Relaxed structures from a DFT study of the Σ15 (5-12)[11-2] symmetric tilt grain boundary in L12 Al3Sc

They can include metastable forms and reference structures, such as a clean host or a free molecule. Learned potentials proposed many of the starting structures, and made any amorphous part.

One form of the boundary (96 Al and 32 Sc atoms), relaxed in r2SCAN:
128
Lattice="10.0101 0 0 0 9.1379 0 0 0 24.6902" pbc="T T T"
Al 3.085 1.006 0.033
Sc 7.284 3.724 0.373
Al 2.275 3.753 0.369
Al 1.436 6.5 0.741
Al 6.466 6.504 0.757
Sc 5.58 0.103 1.109
Al 0.586 0.086 1.159
Al 4.763 2.814 1.52
Al 9.781 2.801 1.496
Al 8.99 5.576 1.749
Sc 3.953 5.595 1.864
Al 3.091 8.315 2.332
Al 8.105 8.42 2.25
Sc 2.272 1.892 2.646
Al 7.246 1.858 2.737
Al 1.466 4.644 2.906
Al 6.403 4.604 2.931
Sc 0.564 7.406 3.409
Al 5.574 7.503 3.37
Al 9.767 1.062 3.909
Al 4.765 0.984 3.953
Sc 8.924 3.817 3.963
Al 7.964 6.505 4.038
Al 3.956 3.736 4.111
Al 3.033 6.415 4.529
Al 2.174 0.125 5.025
Al 1.626 2.762 5.378
Al 6.558 2.789 5.388
Al 0.749 5.325 5.411
Sc 7.394 9.05 5.363
Sc 5.755 5.591 5.474
Al 4.381 8.081 5.991
Al 8.529 6.296 6.497
Al 4.234 3.556 6.768
Al 0.058 0.753 6.864
Sc 9.261 3.484 6.883
Al 5.282 1.071 7.136
Sc 1.314 7.296 7.287
Al 6.204 7.299 7.662
Al 1.879 4.462 7.81
Al 6.793 4.462 7.873
Sc 2.618 1.653 8.094
Al 7.694 1.625 8.173
Al 8.63 8.157 8.523
Al 3.634 8.172 8.711
Sc 4.391 5.432 8.984
Al 9.421 5.42 8.977
Al 0.226 2.624 9.332
Al 5.173 2.662 9.381
Al 1.054 9.032 9.654
Sc 6.095 9.078 9.829
Al 1.902 6.307 10.033
Al 6.925 6.304 10.142
Sc 7.732 3.549 10.428
Al 2.716 3.552 10.43
Al 3.553 0.843 10.834
Al 8.585 0.817 10.834
Sc 9.429 7.223 11.232
Al 4.419 7.216 11.251
Al 0.228 4.471 11.56
Al 5.227 4.483 11.601
Sc 1.056 1.717 11.925
Al 6.07 1.749 11.987
Al 1.914 8.136 12.329
Al 6.925 8.132 12.378
Sc 2.726 5.414 12.718
Al 7.735 5.385 12.714
Al 3.544 2.634 13.102
Al 8.574 2.638 13.087
Sc 4.431 9.035 13.454
Al 9.424 9.051 13.504
Al 0.229 6.337 13.841
Al 5.247 6.323 13.865
Al 1.02 3.562 14.094
Sc 6.057 3.543 14.209
Al 1.905 0.718 14.595
Al 6.92 0.823 14.677
Sc 7.738 7.246 14.991
Al 2.764 7.28 15.082
Al 3.608 4.534 15.276
Al 8.545 4.494 15.251
Al 4.436 1.635 15.716
Sc 9.447 1.732 15.754
Sc 1.086 5.321 16.308
Al 0.243 8.076 16.254
Al 5.245 8.154 16.298
Al 2.046 2.633 16.383
Al 6.054 5.402 16.456
Al 6.977 2.723 16.874
Al 7.836 9.013 17.371
Sc 2.616 0.088 17.708
Al 3.452 6.349 17.733
Al 8.384 6.376 17.723
Sc 4.255 3.547 17.819
Al 9.261 3.813 17.756
Al 5.629 1.057 18.336
Al 1.481 2.842 18.842
Al 5.776 5.582 19.113
Sc 0.749 5.654 19.228
Al 9.952 8.385 19.209
Al 4.728 8.067 19.481
Sc 8.696 1.841 19.632
Al 3.806 1.839 20.007
Al 3.217 4.676 20.218
Al 8.131 4.676 20.155
Sc 7.393 7.485 20.439
Al 2.316 7.513 20.518
Al 1.38 0.981 20.868
Al 6.376 0.966 21.056
Al 0.589 3.718 21.322
Sc 5.619 3.706 21.329
Al 4.838 6.476 21.726
Al 9.784 6.514 21.677
Al 8.956 0.106 21.999
Sc 3.915 0.06 22.174
Al 8.108 2.831 22.379
Al 3.086 2.834 22.487
Sc 2.278 5.589 22.773
Al 7.294 5.586 22.776
Al 1.425 8.32 23.179
Al 6.457 8.295 23.179
Sc 0.581 1.915 23.577
Al 5.591 1.922 23.596
Al 4.783 4.655 23.947
Al 9.783 4.667 23.905
Al 3.941 7.389 24.332
Sc 8.954 7.421 24.27
Al 8.096 1.002 24.674

One form of the boundary (96 Al and 32 Sc atoms), relaxed in r2SCAN:
128
Lattice="10.0101 0 0 0 9.1379 0 0 0 24.7631" pbc="T T T"
Al 0.825 6.389 0.226
Sc 5.826 6.38 0.231
Al 0 0 0.577
Al 5.005 0 0.577
Al 9.185 2.749 0.927
Sc 4.184 2.758 0.923
Al 3.325 5.48 1.34
Al 8.333 5.5 1.34
Sc 2.496 8.203 1.737
Al 7.496 8.214 1.709
Al 1.698 1.847 2.084
Al 6.672 1.831 2.058
Sc 0.818 4.587 2.431
Al 5.826 4.574 2.478
Al 4.995 7.278 2.842
Al 9.981 7.277 2.871
Al 4.206 0.919 3.121
Sc 9.198 0.914 3.124
Al 8.346 3.68 3.547
Al 3.336 3.738 3.616
Sc 7.452 6.35 4.034
Al 2.426 6.325 4.097
Al 6.692 0.005 4.294
Al 1.613 9.099 4.272
Al 0.845 2.842 4.647
Sc 5.841 2.817 4.69
Al 9.938 5.447 5.299
Al 4.953 5.506 5.292
Sc 4.111 8.231 5.3
Al 9.122 8.202 5.416
Al 3.26 1.823 5.507
Al 8.36 1.866 5.545
Al 5.789 0.89 6.768
Sc 0.813 0.984 6.768
Sc 2.53 4.471 6.768
Al 7.432 4.672 6.768
Al 1.564 7.314 6.768
Al 6.638 7.381 6.768
Al 3.26 1.823 8.028
Al 8.36 1.866 7.99
Al 9.122 8.202 8.119
Al 9.938 5.447 8.236
Al 4.953 5.506 8.243
Sc 4.111 8.231 8.235
Sc 5.841 2.817 8.846
Al 0.845 2.842 8.888
Al 6.692 0.005 9.241
Al 1.613 9.099 9.263
Al 2.426 6.325 9.439
Sc 7.452 6.35 9.501
Al 3.336 3.738 9.919
Al 8.346 3.68 9.989
Al 4.206 0.919 10.414
Sc 9.198 0.914 10.411
Al 4.995 7.278 10.693
Al 9.981 7.277 10.665
Sc 0.818 4.587 11.104
Al 5.826 4.574 11.057
Al 1.698 1.847 11.452
Al 6.672 1.831 11.477
Sc 2.496 8.203 11.798
Al 7.496 8.214 11.826
Al 3.325 5.48 12.195
Al 8.333 5.5 12.195
Al 9.185 2.749 12.608
Sc 4.184 2.758 12.612
Al 0 0 12.958
Al 5.005 0 12.958
Al 0.825 6.389 13.309
Sc 5.826 6.38 13.304
Al 1.677 3.638 13.721
Al 6.685 3.658 13.722
Al 2.514 0.924 14.09
Sc 7.514 0.935 14.118
Al 3.338 7.307 14.439
Al 8.312 7.291 14.465
Sc 9.192 4.551 14.812
Al 4.184 4.564 14.859
Al 5.015 1.86 15.224
Al 0.029 1.861 15.252
Sc 0.812 8.224 15.506
Al 5.804 8.219 15.503
Al 1.664 5.458 15.928
Al 6.674 5.4 15.998
Sc 2.558 2.788 16.415
Al 7.584 2.813 16.478
Al 8.397 0.039 16.654
Al 3.318 9.133 16.675
Al 9.165 6.296 17.029
Sc 4.169 6.321 17.071
Sc 5.899 0.907 17.682
Al 5.057 3.632 17.674
Al 0.072 3.691 17.681
Al 0.888 0.936 17.798
Al 1.651 7.271 17.927
Al 6.75 7.315 17.889
Al 3.372 1.757 19.149
Al 8.446 1.824 19.149
Al 2.578 4.466 19.149
Sc 7.48 4.667 19.149
Al 4.221 8.248 19.149
Sc 9.198 8.154 19.149
Al 1.651 7.271 20.371
Al 6.75 7.315 20.409
Al 0.888 0.936 20.501
Sc 5.899 0.907 20.616
Al 5.057 3.632 20.624
Al 0.072 3.691 20.617
Sc 4.169 6.321 21.227
Al 9.165 6.296 21.27
Al 8.397 0.039 21.644
Al 3.318 9.133 21.623
Al 7.584 2.813 21.82
Sc 2.558 2.788 21.883
Al 6.674 5.4 22.301
Al 1.664 5.458 22.37
Sc 0.812 8.224 22.792
Al 5.804 8.219 22.795
Al 0.029 1.861 23.046
Al 5.015 1.86 23.074
Al 4.184 4.564 23.439
Sc 9.192 4.551 23.486
Al 8.312 7.291 23.833
Al 3.338 7.307 23.859
Al 2.514 0.924 24.208
Sc 7.514 0.935 24.18
Al 1.677 3.638 24.577
Al 6.685 3.658 24.577

One form of the boundary (96 Al and 32 Sc atoms), relaxed in r2SCAN:
128
Lattice="10.0101 0 0 0 9.1379 0 0 0 24.5158" pbc="T T T"
Al 2.025 1.591 0.075
Sc 6.239 4.377 0.303
Al 1.176 4.314 0.447
Al 5.318 7.098 0.719
Al 0.361 7.048 0.793
Sc 4.519 0.69 1.136
Al 9.541 0.712 1.166
Al 3.72 3.436 1.323
Al 8.747 3.439 1.589
Al 7.881 6.121 1.9
Sc 2.795 6.04 2.021
Al 2.01 8.864 2.286
Al 6.97 8.912 2.258
Al 6.318 2.553 2.425
Sc 1.39 2.58 2.808
Al 5.483 5.516 2.892
Al 0.204 5.195 3.17
Sc 9.433 7.918 3.323
Al 4.392 7.945 3.378
Al 8.662 1.621 3.689
Al 4.366 3.48 3.957
Sc 7.557 4.334 4.452
Sc 5.709 0.94 4.598
Al 1.897 7.17 4.597
Al 6.92 7.254 4.57
Al 0.933 0.583 4.719
Al 2.132 4.597 5.03
Al 2.982 1.996 5.585
Sc 4.625 5.93 5.635
Al 9.642 5.931 5.938
Al 3.693 8.576 6.023
Al 8.799 8.701 5.984
Al 7.771 2.032 6.069
Sc 0.386 2.933 6.53
Al 5.435 3.118 6.58
Al 6.322 0.085 7.158
Al 1.293 0.218 7.263
Al 7.106 6.585 7.267
Sc 2.112 6.579 7.425
Al 2.97 3.891 7.645
Al 7.97 4.048 7.711
Sc 3.85 1.182 8.221
Al 8.853 1.11 8.285
Al 9.584 7.502 8.428
Al 4.635 7.491 8.462
Al 0.452 4.765 8.832
Sc 5.439 4.791 8.897
Al 6.367 2.079 9.227
Al 1.291 2.07 9.275
Al 2.149 8.445 9.68
Sc 7.134 8.44 9.719
Al 2.948 5.707 10.002
Al 7.945 5.722 10.022
Al 3.802 2.973 10.386
Sc 8.827 3.012 10.427
Al 4.649 0.223 10.78
Al 9.649 0.243 10.808
Sc 0.436 6.621 11.117
Al 5.443 6.624 11.105
Al 1.288 3.889 11.527
Al 6.321 3.872 11.513
Sc 2.145 1.14 11.916
Al 7.172 1.179 11.942
Al 2.947 7.526 12.23
Al 7.985 7.547 12.333
Sc 3.771 4.761 12.561
Al 8.834 4.824 12.705
Al 4.692 2.04 12.976
Al 9.649 2.09 13.051
Al 0.469 8.426 13.424
Sc 5.491 8.447 13.394
Al 6.29 5.702 13.581
Al 1.263 5.699 13.847
Al 2.13 3.016 14.158
Sc 7.216 3.098 14.279
Al 3.04 0.226 14.516
Al 8 0.274 14.544
Al 3.692 6.584 14.682
Al 4.527 3.622 15.15
Sc 8.62 6.558 15.066
Al 9.806 3.943 15.428
Sc 0.577 1.22 15.581
Al 5.618 1.193 15.636
Al 1.348 7.517 15.947
Al 5.644 5.658 16.214
Sc 2.453 4.804 16.71
Al 3.09 1.884 16.828
Al 8.114 1.968 16.854
Sc 4.301 8.198 16.856
Al 9.077 8.555 16.977
Al 7.878 4.541 17.287
Al 7.029 7.141 17.843
Sc 5.385 3.208 17.893
Al 1.212 0.437 18.242
Al 0.369 3.207 18.196
Al 6.317 0.562 18.281
Al 2.239 7.106 18.327
Al 4.575 6.02 18.837
Sc 9.624 6.204 18.788
Al 3.688 9.053 19.416
Al 2.904 2.553 19.525
Al 8.717 8.92 19.52
Sc 7.898 2.558 19.683
Al 7.04 5.247 19.903
Al 2.04 5.09 19.968
Al 1.157 8.028 20.543
Sc 6.16 7.956 20.479
Al 0.426 1.636 20.686
Al 5.375 1.647 20.72
Al 9.558 4.373 21.09
Sc 4.571 4.347 21.155
Al 3.643 7.059 21.485
Al 8.719 7.068 21.533
Al 7.861 0.693 21.938
Sc 2.877 0.698 21.977
Al 2.065 3.416 22.28
Al 7.063 3.431 22.259
Al 6.208 6.165 22.644
Sc 1.183 6.126 22.685
Al 5.361 8.915 23.038
Al 0.361 8.895 23.066
Al 4.568 2.514 23.362
Sc 9.574 2.517 23.375
Al 8.722 5.249 23.785
Al 3.689 5.266 23.771
Al 2.838 7.959 24.199
Sc 7.865 7.998 24.174
Al 7.063 1.611 24.488

The cleaved cell (96 Al and 32 Sc atoms), relaxed in r2SCAN:
128
Lattice="10.0101 0 0 0 9.1379 0 0 0 37.7631" pbc="T T F"
Sc 0.882 0.9 6.409
Al 1.528 7.286 6.773
Sc 2.497 4.587 7.11
Al 8.356 1.733 7.401
Al 3.247 1.863 7.57
Al 9.188 8.219 7.795
Sc 4.136 8.254 7.763
Al 9.978 5.525 8.124
Al 4.896 5.531 8.298
Al 0.771 2.789 8.514
Sc 5.829 2.791 8.482
Al 6.69 0.047 8.865
Al 1.649 9.119 8.959
Al 2.449 6.441 9.303
Sc 7.463 6.404 9.293
Al 8.321 3.671 9.589
Al 3.318 3.676 9.695
Al 4.181 0.944 10.04
Sc 9.198 0.95 10.134
Al 9.985 7.324 10.405
Al 4.982 7.354 10.401
Sc 0.806 4.583 10.827
Al 5.822 4.586 10.783
Al 6.652 1.853 11.149
Al 1.67 1.855 11.189
Al 7.471 8.258 11.529
Sc 2.488 8.254 11.576
Al 3.311 5.511 11.924
Al 8.308 5.502 11.914
Sc 4.153 2.775 12.331
Al 9.149 2.774 12.313
Al 4.988 0.035 12.664
Al 9.988 0.035 12.68
Al 0.805 6.411 13.037
Sc 5.802 6.417 13.036
Al 6.651 3.682 13.439
Al 1.653 3.669 13.456
Al 2.49 0.958 13.826
Sc 7.485 0.958 13.831
Al 3.318 7.331 14.176
Al 8.289 7.317 14.186
Sc 9.158 4.575 14.537
Al 4.153 4.592 14.583
Al 4.989 1.889 14.946
Al 0.003 1.887 14.973
Al 5.78 8.242 15.231
Sc 0.787 8.254 15.232
Al 6.644 5.426 15.726
Al 1.638 5.483 15.651
Sc 2.537 2.813 16.156
Al 7.559 2.835 16.2
Al 3.294 0.019 16.405
Al 8.37 0.058 16.375
Al 9.136 6.328 16.745
Sc 4.137 6.342 16.803
Sc 5.872 0.934 17.408
Al 0.045 3.708 17.394
Al 5.036 3.657 17.394
Al 0.861 0.958 17.522
Al 1.622 7.307 17.644
Al 6.722 7.338 17.62
Al 3.348 1.771 18.878
Al 8.429 1.841 18.869
Al 2.565 4.475 18.888
Sc 7.461 4.683 18.871
Sc 9.178 8.167 18.875
Al 4.195 8.265 18.879
Al 1.643 7.272 20.089
Al 6.738 7.318 20.14
Al 0.874 0.94 20.225
Sc 5.889 0.91 20.341
Al 5.038 3.633 20.345
Al 0.054 3.698 20.346
Sc 4.156 6.326 20.951
Al 9.152 6.305 20.995
Al 3.302 0.003 21.348
Al 8.384 0.039 21.374
Al 7.569 2.818 21.547
Sc 2.542 2.792 21.605
Al 6.658 5.403 22.023
Al 1.652 5.464 22.098
Sc 0.802 8.234 22.512
Al 5.788 8.223 22.523
Al 0.017 1.867 22.775
Al 4.994 1.865 22.802
Al 4.159 4.57 23.163
Sc 9.171 4.555 23.214
Al 8.3 7.296 23.54
Al 3.318 7.305 23.585
Al 2.498 0.933 23.934
Sc 7.497 0.944 23.905
Al 1.661 3.648 24.3
Al 6.662 3.666 24.305
Al 0.813 6.401 24.71
Sc 5.8 6.375 24.698
Al 4.986 0.001 25.096
Al 10.003 0.028 25.07
Sc 4.151 2.762 25.413
Al 9.172 2.751 25.428
Al 8.319 5.494 25.813
Al 3.317 5.487 25.856
Al 7.515 8.208 26.129
Sc 2.473 8.222 26.197
Al 6.651 1.865 26.546
Al 1.673 1.836 26.626
Sc 0.829 4.587 26.905
Al 5.802 4.558 26.992
Al 0.004 7.319 27.337
Al 4.955 7.283 27.331
Sc 9.18 0.945 27.641
Al 4.139 0.928 27.694
Al 8.335 3.684 28.062
Al 3.319 3.666 28.165
Sc 7.486 6.43 28.402
Al 6.638 9.131 28.524
Al 2.483 6.386 28.581
Al 1.638 0 28.955
Al 0.892 2.796 29.24
Sc 5.873 2.617 29.286
Al 9.988 5.5 29.531
Al 4.895 5.443 29.591
Al 9.225 8.219 29.925
Sc 4.331 8.283 29.996
Al 3.25 1.817 30.19
Al 8.575 2.032 30.322
Al 7.658 4.53 30.707
Al 6.998 0.089 31.085
Al 6.449 6.691 31.354

The cleaved cell (96 Al and 32 Sc atoms), relaxed in r2SCAN:
128
Lattice="10.0101 0 0 0 9.1379 0 0 0 37.7631" pbc="T T F"
Sc 0.845 0.919 6.96
Al 6.127 0.68 7.061
Al 6.677 7.223 7.328
Al 1.456 7.287 7.339
Sc 2.502 4.607 7.652
Al 7.489 4.623 7.676
Al 8.338 1.931 7.909
Al 3.289 1.839 8.025
Sc 4.111 8.213 8.348
Al 9.104 8.242 8.335
Al 5.023 5.486 8.691
Al 9.959 5.5 8.695
Sc 5.825 2.724 9.122
Al 0.789 2.796 9.088
Al 1.644 0.014 9.512
Al 6.65 9.124 9.607
Al 2.462 6.42 9.868
Sc 7.513 6.42 9.979
Al 3.328 3.655 10.244
Al 8.323 3.678 10.247
Al 4.144 0.921 10.627
Sc 9.164 0.96 10.663
Al 0.002 7.32 10.965
Al 4.972 7.307 10.996
Sc 0.827 4.569 11.386
Al 5.812 4.578 11.37
Al 1.66 1.844 11.762
Al 6.656 1.854 11.769
Sc 2.477 8.235 12.133
Al 7.497 8.243 12.163
Al 3.311 5.492 12.513
Al 8.333 5.493 12.528
Sc 4.158 2.764 12.898
Al 9.172 2.753 12.9
Al 4.984 0.013 13.241
Al 9.992 0.021 13.251
Al 0.811 6.397 13.616
Sc 5.808 6.394 13.621
Al 1.657 3.648 14.027
Al 6.662 3.667 14.023
Al 2.496 0.939 14.398
Sc 7.495 0.941 14.412
Al 3.321 7.319 14.746
Al 8.293 7.3 14.786
Sc 9.17 4.558 15.123
Al 4.161 4.574 15.158
Al 0.013 1.868 15.546
Al 4.991 1.871 15.517
Sc 0.795 8.237 15.812
Al 5.786 8.227 15.811
Al 1.645 5.468 16.224
Al 6.651 5.414 16.306
Sc 2.544 2.798 16.728
Al 7.571 2.823 16.777
Al 3.299 0.007 16.982
Al 8.379 0.043 16.956
Al 9.143 6.312 17.331
Sc 4.143 6.328 17.371
Sc 5.884 0.925 17.982
Al 5.043 3.646 17.977
Al 0.055 3.699 17.973
Al 0.867 0.944 18.094
Al 1.633 7.286 18.224
Al 6.72 7.329 18.208
Al 4.207 8.255 19.445
Al 3.364 1.761 19.454
Al 8.438 1.829 19.452
Al 2.58 4.463 19.465
Sc 7.477 4.675 19.452
Sc 9.188 8.155 19.453
Al 1.653 7.271 20.668
Al 6.764 7.305 20.731
Al 0.885 0.935 20.8
Sc 5.902 0.895 20.916
Al 5.059 3.621 20.931
Al 0.062 3.682 20.934
Sc 4.173 6.312 21.512
Al 9.164 6.297 21.583
Al 3.32 9.129 21.919
Al 8.397 0.031 21.958
Al 7.581 2.807 22.131
Sc 2.56 2.785 22.172
Al 6.67 5.393 22.61
Al 1.666 5.452 22.665
Sc 0.818 8.223 23.09
Al 5.806 8.21 23.1
Al 0.028 1.861 23.346
Al 5.016 1.863 23.375
Al 4.178 4.565 23.743
Sc 9.186 4.545 23.795
Al 8.315 7.288 24.139
Al 3.344 7.295 24.151
Al 2.521 0.931 24.498
Sc 7.51 0.933 24.498
Al 1.685 3.637 24.869
Al 6.68 3.65 24.89
Al 0.84 6.384 25.274
Sc 5.821 6.374 25.296
Al 0.009 0.011 25.628
Al 5.006 0.002 25.66
Sc 4.183 2.744 25.987
Al 9.176 2.75 26.011
Al 3.338 5.483 26.44
Al 8.324 5.469 26.414
Sc 2.512 8.236 26.747
Al 7.486 8.217 26.785
Al 1.704 1.843 27.189
Al 6.676 1.82 27.18
Sc 0.829 4.577 27.467
Al 5.804 4.55 27.579
Al 0.002 7.3 27.856
Al 4.992 7.315 27.921
Sc 9.233 0.899 28.157
Al 4.18 0.942 28.285
Al 8.374 3.645 28.75
Al 3.298 3.666 28.722
Al 2.467 6.398 29.123
Sc 7.442 6.369 29.056
Al 1.661 0.012 29.486
Al 6.755 0.014 29.463
Al 0.857 2.766 29.827
Sc 5.842 2.736 29.888
Al 0 5.523 30.056
Al 4.826 5.497 30.083
Al 9.238 8.179 30.373
Sc 4.25 8.289 30.515
Al 3.229 1.826 30.787
Al 8.458 1.806 30.803
